Relaxed structures: Fm-3m TaN(100) on I4/mcm Fe2B(001)

5 cells of TaN(100) on 2 of Fe2B(001), with [031] along [1-10]; the film is strained by +3.5% and +3.5% in the plane and −1.2% along its normal. The learned potential PET-MAD placed the film on the substrate, for up to three pairs of terminations. DFT then relaxed up to 6 Å on each side of the interface, with the rest of the substrate held and the rest of the film rigid, and the same atoms of each slab alone.

The interface (24 B, 48 Fe, 30 N and 30 Ta atoms), relaxed in r2SCAN+rVV10:
132
Lattice="5.0809 5.0809 0 -5.0809 5.0809 0 0 0 38.4" pbc="T T F"
B 0 0 6.737
B -2.54 2.54 6.737
B 2.54 2.54 6.737
B 0 5.081 6.737
Fe 0.849 1.692 7.793
Fe -0.849 3.389 7.793
Fe -3.389 4.232 7.793
Fe 1.692 4.232 7.793
Fe -1.692 5.93 7.793
Fe 3.389 5.93 7.793
Fe 0.849 6.773 7.793
Fe -0.849 8.47 7.793
B 0 0 8.849
B -2.54 2.54 8.849
B 2.54 2.541 8.849
B 0 5.081 8.849
Fe -0.849 1.692 9.906
Fe 0.849 3.389 9.906
Fe -1.692 4.232 9.906
Fe 3.389 4.232 9.906
Fe -3.389 5.93 9.906
Fe 1.692 5.93 9.906
Fe -0.849 6.773 9.906
Fe 0.849 8.47 9.906
B 0 0 10.962
B -2.54 2.54 10.962
B 2.54 2.541 10.962
B 0 5.081 10.962
Fe 0.849 1.692 12.019
Fe -0.849 3.389 12.019
Fe -3.389 4.232 12.019
Fe 1.692 4.232 12.019
Fe -1.692 5.93 12.019
Fe 3.389 5.93 12.019
Fe 0.849 6.773 12.019
Fe -0.849 8.47 12.019
B 0 0 13.075
B -2.54 2.54 13.075
B 2.54 2.541 13.075
B 0 5.081 13.075
Fe -0.844 1.679 14.142
Fe 0.835 3.384 14.138
Fe -1.681 4.237 14.142
Fe 3.383 4.244 14.137
Fe -3.386 5.915 14.138
Fe 1.68 5.922 14.141
Fe -0.837 6.776 14.137
Fe 0.841 8.479 14.141
B 2.539 7.62 15.118
B 2.538 2.538 15.192
B 0 5.078 15.242
B 5.079 5.078 15.24
Fe 0.837 1.705 16.231
Fe 1.708 4.237 16.235
Fe -1.711 5.917 16.231
Fe -0.843 8.448 16.23
Fe -0.89 3.353 16.286
Fe -3.359 4.191 16.283
Fe 3.352 5.965 16.284
Fe 0.884 6.801 16.284
B 2.535 2.537 17.183
B 0 5.075 17.201
B -0.003 10.156 17.197
B 2.539 7.619 17.548
Fe -0.821 1.595 18.407
Fe 0.862 3.499 18.362
Fe 3.511 4.213 18.36
Fe -1.603 4.266 18.407
Fe -3.518 5.948 18.358
Fe 1.6 5.9 18.41
Fe -0.878 6.649 18.352
Fe 0.816 8.553 18.404
N 2.056 4.423 19.628
N -2.06 5.728 19.637
N -0.646 8.093 19.615
N 0.624 2.044 19.656
Ta 2.537 2.546 20.623
Ta -0.535 3.247 20.811
Ta -3.249 4.569 20.818
Ta 3.21 5.605 20.814
Ta 0.528 6.936 20.798
N -2.539 2.557 21.039
Ta 0.546 1.46 22.692
Ta 1.388 4.556 22.74
Ta -0.634 8.695 22.687
Ta -1.454 5.644 22.784
N 2.521 2.537 22.915
N -0.596 3.515 23.004
N -3.591 4.588 22.983
N 3.528 5.627 22.989
N 0.476 6.623 22.99
Ta 2.389 7.695 23.068
N 0.542 1.385 24.932
N -0.646 8.52 24.91
N 1.583 4.767 24.954
N -1.589 5.561 25.047
N -2.323 2.492 25.146
Ta 2.316 2.655 25.111
Ta -0.279 3.508 25.144
Ta -3.604 4.381 25.126
Ta 0.637 6.809 25.136
Ta 3.715 5.473 25.153
Ta 0.379 1.602 27.213
Ta 1.395 4.65 27.213
Ta -1.654 5.666 27.213
Ta 2.411 7.699 27.213
Ta -0.637 8.715 27.213
N 2.389 2.627 27.254
N -0.659 3.644 27.254
N -3.708 4.66 27.254
N 3.405 5.676 27.254
N 0.357 6.692 27.254
N 0.685 1.509 29.343
N -2.364 2.525 29.343
N 1.701 4.557 29.343
N -1.348 5.573 29.343
N -0.332 8.622 29.343
Ta -0.345 3.534 29.456
Ta -3.393 4.551 29.456
Ta 3.72 5.567 29.456
Ta 0.671 6.583 29.456
Ta -2.377 7.599 29.456
Ta 0.435 1.543 31.399
Ta 1.451 4.592 31.399
Ta -1.598 5.608 31.399
Ta 2.467 7.641 31.399
Ta -0.582 8.657 31.399
N 2.493 2.555 31.698
N -0.556 3.571 31.698
N -3.604 4.588 31.698
N 3.509 5.604 31.698
N 0.461 6.62 31.698

The strained slab of Fm-3m TaN(100) alone (30 N and 30 Ta atoms), relaxed in r2SCAN+rVV10:
60
Lattice="5.0809 5.0809 0 -5.0809 5.0809 0 0 0 25.6" pbc="T T F"
N -1.549 5.627 7.18
N 2.366 7.619 7.172
N 1.393 4.477 7.27
N 0.342 1.507 7.407
N -0.639 8.674 7.442
Ta 2.429 2.437 7.584
Ta -0.733 3.585 7.584
Ta -3.53 4.578 7.583
Ta 3.378 5.643 7.605
Ta 0.46 6.477 7.554
Ta 1.48 4.788 9.5
Ta -1.778 5.666 9.517
Ta 2.365 7.531 9.491
Ta 0.599 1.426 9.617
N -0.599 3.591 9.592
N -3.799 4.403 9.634
N 0.208 6.707 9.615
Ta -0.827 8.682 9.574
N 2.296 2.692 9.655
N 3.603 5.705 9.685
N 1.272 4.497 11.679
N -1.554 5.81 11.694
N 2.518 7.488 11.691
N -0.391 8.597 11.741
N 0.401 1.53 11.777
Ta 2.558 2.74 11.822
Ta -0.842 3.684 11.786
Ta -3.453 4.547 11.815
Ta 3.396 5.377 11.811
Ta 0.586 6.573 11.81
Ta 0.282 1.612 13.891
N 2.293 2.638 13.932
N -0.756 3.654 13.932
N -3.805 4.67 13.932
Ta 1.298 4.66 13.891
Ta -1.75 5.677 13.891
N 3.309 5.686 13.932
N 0.26 6.702 13.932
Ta 2.315 7.709 13.891
Ta -0.734 8.725 13.891
N 0.588 1.519 16.021
N -2.461 2.535 16.021
N 1.604 4.567 16.021
N -1.444 5.584 16.021
N -0.428 8.632 16.021
Ta -0.442 3.545 16.134
Ta -3.49 4.561 16.134
Ta 3.623 5.577 16.134
Ta 0.575 6.593 16.134
Ta -2.474 7.609 16.134
Ta 0.338 1.554 18.077
Ta 1.354 4.602 18.077
Ta -1.694 5.618 18.077
Ta 2.37 7.651 18.077
Ta -0.678 8.667 18.077
N 2.397 2.565 18.376
N -0.652 3.582 18.376
N -3.701 4.598 18.376
N 3.413 5.614 18.376
N 0.364 6.63 18.376

The interface (24 B, 48 Fe, 30 N and 30 Ta atoms), relaxed in r2SCAN+rVV10:
132
Lattice="5.0809 5.0809 0 -5.0809 5.0809 0 0 0 38.4" pbc="T T F"
Fe -0.849 1.692 6.916
Fe 0.849 3.389 6.916
Fe -1.692 4.232 6.916
Fe 3.389 4.232 6.916
Fe -3.389 5.93 6.916
Fe 1.692 5.93 6.916
Fe -0.849 6.773 6.916
Fe 0.849 8.47 6.916
B 0 0 7.973
B -2.54 2.54 7.973
B 2.54 2.54 7.973
B 0 5.081 7.973
Fe 0.849 1.692 9.029
Fe -0.849 3.389 9.029
Fe -3.389 4.232 9.029
Fe 1.692 4.232 9.029
Fe -1.692 5.93 9.029
Fe 3.389 5.93 9.029
Fe 0.849 6.773 9.029
Fe -0.849 8.47 9.029
B 0 0 10.085
B -2.54 2.54 10.085
B 2.54 2.541 10.085
B 0 5.081 10.085
Fe -0.849 1.692 11.142
Fe 0.849 3.389 11.142
Fe -1.692 4.232 11.142
Fe 3.389 4.232 11.142
Fe -3.389 5.93 11.142
Fe 1.692 5.93 11.142
Fe -0.849 6.773 11.142
Fe 0.849 8.47 11.142
B 0 0 12.198
B -2.54 2.54 12.198
B 2.54 2.541 12.198
B 0 5.081 12.198
Fe 0.849 1.692 13.255
Fe -0.849 3.389 13.255
Fe -3.389 4.232 13.255
Fe 1.692 4.232 13.255
Fe -1.692 5.93 13.255
Fe 3.389 5.93 13.255
Fe 0.849 6.773 13.255
Fe -0.849 8.47 13.255
B -2.542 2.547 14.284
B 2.538 2.546 14.285
B 0 5.088 14.336
B -0.001 0.008 14.364
Fe -0.861 1.737 15.376
Fe 0.863 3.395 15.393
Fe -1.701 4.228 15.388
Fe 3.353 4.236 15.371
Fe -3.36 5.953 15.378
Fe 1.698 5.961 15.394
Fe -0.869 6.793 15.388
Fe 0.857 8.45 15.376
B -0.006 0.017 16.312
B -0.004 5.101 16.294
B -2.541 2.561 16.487
B 2.535 2.561 16.484
Fe 0.842 1.727 17.516
Fe -3.375 4.265 17.506
Fe 3.377 5.956 17.519
Fe -0.849 8.477 17.501
Fe -0.809 3.504 17.582
Fe 1.602 4.306 17.582
Fe -1.61 5.915 17.582
Fe 0.804 6.717 17.588
B -0.003 0.013 18.045
B -2.547 2.573 18.289
B 2.538 2.57 18.283
B -0.006 5.125 18.886
Ta -2.098 4.079 19.946
Ta 1.06 3.038 19.964
Ta 2.095 6.183 19.975
Ta -1.044 7.235 19.955
Ta -0.008 0.089 20.189
N -0.017 5.142 20.395
N -0.964 2.08 20.491
N 3.063 4.171 20.478
N -3.093 6.112 20.501
N 0.952 8.238 20.521
N 0.867 3.157 22.409
N -2.065 4.238 22.382
N 1.978 5.988 22.373
N -0.897 7.238 22.356
N -0.024 0.099 22.497
Ta -1.192 2.119 22.525
Ta 2.964 3.926 22.489
Ta -0.141 5.206 22.53
Ta -2.98 6.341 22.531
Ta 1.272 8.062 22.536
N -0.881 2.339 24.648
Ta 1.235 3.038 24.632
N 3.148 3.999 24.637
Ta -1.885 4.282 24.635
N 0.252 5.08 24.635
Ta 4.829 5.309 24.606
N -3.2 6.018 24.65
Ta 2.234 6.158 24.626
Ta -1.015 6.977 24.619
N 0.999 8.214 24.648
Ta -1.132 2.155 26.751
N 0.878 3.181 26.792
N -2.171 4.197 26.792
Ta 2.932 4.187 26.751
Ta -0.116 5.204 26.751
N 4.943 5.213 26.792
Ta -3.165 6.22 26.751
N 1.894 6.229 26.792
N -1.154 7.245 26.792
Ta 0.9 8.252 26.751
N -0.827 2.062 28.881
N 3.238 4.094 28.881
N 0.19 5.111 28.881
N -2.859 6.127 28.881
N 1.206 8.159 28.881
Ta 1.192 3.072 28.994
Ta -1.856 4.088 28.994
Ta -4.905 5.104 28.994
Ta 2.209 6.12 28.994
Ta -0.84 7.136 28.994
Ta -1.077 2.097 30.936
Ta 2.988 4.129 30.936
Ta -0.06 5.146 30.936
Ta -3.109 6.162 30.936
Ta 0.956 8.194 30.936
N -0.034 0.06 31.236
N 0.982 3.109 31.236
N -2.067 4.125 31.236
N 1.998 6.157 31.236
N -1.051 7.173 31.236

The interface (24 B, 48 Fe, 30 N and 30 Ta atoms), relaxed in r2SCAN+rVV10:
132
Lattice="5.0809 5.0809 0 -5.0809 5.0809 0 0 0 40.32" pbc="T T F"
B 0 0 7.423
B 0 5.081 7.423
Fe 0.849 1.692 8.479
Fe -0.849 3.389 8.479
Fe -3.389 4.232 8.479
Fe 1.692 4.232 8.479
Fe -1.692 5.93 8.479
Fe 3.389 5.93 8.479
Fe 0.849 6.773 8.479
Fe -0.849 8.47 8.479
B 0 0 9.535
B -2.54 2.54 9.535
B 2.54 2.541 9.535
B 0 5.081 9.535
Fe -0.849 1.692 10.592
Fe 0.849 3.389 10.592
Fe -1.692 4.232 10.592
Fe 3.389 4.232 10.592
Fe -3.389 5.93 10.592
Fe 1.692 5.93 10.592
Fe -0.849 6.773 10.592
Fe 0.849 8.47 10.592
B 0 0 11.648
B -2.54 2.54 11.648
B 2.54 2.541 11.648
B 0 5.081 11.648
Fe 0.849 1.692 12.705
Fe -0.849 3.389 12.705
Fe -3.389 4.232 12.705
Fe 1.692 4.232 12.705
Fe -1.692 5.93 12.705
Fe 3.389 5.93 12.705
Fe 0.849 6.773 12.705
Fe -0.849 8.47 12.705
B 0 0 13.761
B -2.54 2.54 13.761
B 2.54 2.541 13.761
B 0 5.081 13.761
Fe -0.842 1.682 14.832
Fe 0.838 3.39 14.83
Fe -1.689 4.243 14.829
Fe 3.398 4.239 14.833
Fe -3.398 5.923 14.833
Fe 1.69 5.918 14.829
Fe -0.838 6.771 14.83
Fe 0.842 8.479 14.833
B -2.54 2.541 15.859
B 2.541 2.54 15.864
B 0 0 15.96
B 0 5.081 15.951
Fe -0.862 3.368 16.949
Fe 1.713 4.22 16.947
Fe -1.712 5.942 16.949
Fe 0.862 6.794 16.948
Fe 0.858 1.709 16.97
Fe -3.371 4.223 16.969
Fe 3.371 5.939 16.97
Fe -0.857 8.454 16.971
B 0.001 5.081 17.892
B -0.001 0 17.97
B -2.541 2.541 18.069
B -2.539 7.621 18.062
Fe -0.783 1.64 19.134
Fe 0.804 3.475 19.117
Fe -1.604 4.281 19.119
Fe 3.447 4.299 19.138
Fe -3.449 5.864 19.132
Fe 1.604 5.88 19.119
Fe -0.8 6.683 19.123
Fe 0.781 8.521 19.131
B -2.541 2.542 19.823
B -2.536 7.619 19.815
Ta 0.002 5.093 21.327
Ta 1.035 2.07 21.479
Ta -3.039 4.084 21.455
Ta 3.008 6.09 21.472
Ta -1.038 8.095 21.491
N -5.075 5.08 21.934
N -0.877 3.132 22.025
N 1.976 4.114 22.017
N -1.996 6.013 22.022
N 0.915 7.006 22.022
N -3.101 3.981 23.803
N 3.128 6.071 23.826
N 0.998 2.034 23.952
Ta -1.196 3.025 24.01
Ta 2.067 4.206 24.042
Ta -4.956 5.027 23.975
N -0.038 5.036 24.018
N -1.03 8.108 23.951
Ta -2.112 6.017 24.06
Ta 1.029 6.999 24.061
Ta -3.093 4.259 26.115
N 4.905 5.199 26.145
Ta 2.822 6.136 26.128
Ta 1.136 1.815 26.16
N -1.046 3.036 26.172
N 1.838 3.942 26.174
Ta 0.139 5.281 26.191
N -1.832 6.195 26.194
N 0.898 7.385 26.214
Ta -1.143 8.38 26.188
N 1.011 1.905 28.327
Ta -1.031 2.943 28.286
N -3.054 3.937 28.327
Ta 2.018 3.959 28.286
N -0.005 4.953 28.327
Ta -2.047 5.992 28.286
N 3.043 5.969 28.327
Ta 1.002 7.008 28.286
N -1.021 8.002 28.327
Ta -0.015 10.056 28.286
N -0.108 0.2 30.416
N -1.124 3.249 30.416
N 1.925 4.265 30.416
N -2.14 6.297 30.416
N 0.908 7.313 30.416
Ta 0.902 2.219 30.529
Ta -3.163 4.252 30.529
Ta -0.114 5.268 30.529
Ta 2.934 6.284 30.529
Ta -1.13 8.316 30.529
Ta -1.089 2.999 32.472
Ta 1.96 4.015 32.472
Ta 5.008 5.031 32.472
Ta -2.105 6.047 32.472
Ta 0.943 7.063 32.472
N 0.939 2.009 32.771
N -3.126 4.041 32.771
N -0.077 5.057 32.771
N 2.971 6.073 32.771
N -1.094 8.106 32.771
